Relaxed structures: P63/mmc Ti2InN(0001) on P63/mmc Mg(0001)

1 cell of Ti2InN(0001) on 1 of Mg(0001), with [1-210] along [11-20]; the film is strained by +2.5% and +2.5% in the plane and −1.6% along its normal. The learned potential PET-MAD placed the film on the substrate, for up to three pairs of terminations. DFT then relaxed up to 6 Å on each side of the interface, with the rest of the substrate held and the rest of the film rigid, and the same atoms of each slab alone.

The interface (2 In, 5 Mg, 2 N and 4 Ti atoms), relaxed in r2SCAN+rVV10:
13
Lattice="3.1418 0 0 -1.5709 2.7208 0 0 0 38.4" pbc="T T F"
Mg 1.571 0.907 7.114
Mg 0.001 1.813 9.73
Mg 1.571 0.907 12.327
Mg -0.003 1.812 14.89
Mg 1.572 0.898 17.472
Ti -0.001 1.805 19.925
N 1.568 2.712 20.978
Ti 1.57 0.897 22.049
In -0.007 1.809 24.416
Ti 1.566 0.897 26.752
N 1.565 2.709 27.814
Ti -0.004 1.803 28.882
In 1.573 0.889 31.312

The strained slab of P63/mmc Ti2InN(0001) alone (2 In, 2 N and 4 Ti atoms), relaxed in r2SCAN+rVV10:
8
Lattice="3.1418 0 0 -1.5709 2.7208 0 0 0 25.6" pbc="T T F"
Ti -0.001 1.803 7.073
N 1.57 2.711 8.135
Ti 1.571 0.896 9.215
In -0.003 1.808 11.576
Ti 1.57 0.896 13.913
N 1.569 2.709 14.975
Ti 0 1.802 16.043
In 1.577 0.888 18.473

The interface (2 In, 5 Mg, 2 N and 4 Ti atoms), relaxed in r2SCAN+rVV10:
13
Lattice="3.1418 0 0 -1.5709 2.7208 0 0 0 38.4" pbc="T T F"
Mg 1.571 0.907 7.194
Mg 0.001 1.813 9.81
Mg 1.571 0.907 12.407
Mg 0.006 1.814 14.954
Mg 1.571 0.914 17.493
In -0.006 1.826 19.954
Ti 1.578 0.911 22.298
N 0.009 0.003 23.361
Ti 0.01 1.816 24.432
In 1.581 0.91 26.786
Ti 0.013 1.819 29.128
N 0.011 0.004 30.174
Ti 1.587 0.91 31.235

The strained slab of P63/mmc Ti2InN(0001) alone (2 In, 2 N and 4 Ti atoms), relaxed in r2SCAN+rVV10:
8
Lattice="3.1418 0 0 -1.5709 2.7208 0 0 0 25.6" pbc="T T F"
In -0.006 1.823 7.137
Ti 1.572 0.916 9.539
N 0.001 0.009 10.608
Ti -0.001 1.825 11.665
In 1.573 0.919 14.023
Ti 0.005 1.827 16.365
N 0.003 0.013 17.412
Ti 1.579 0.918 18.473
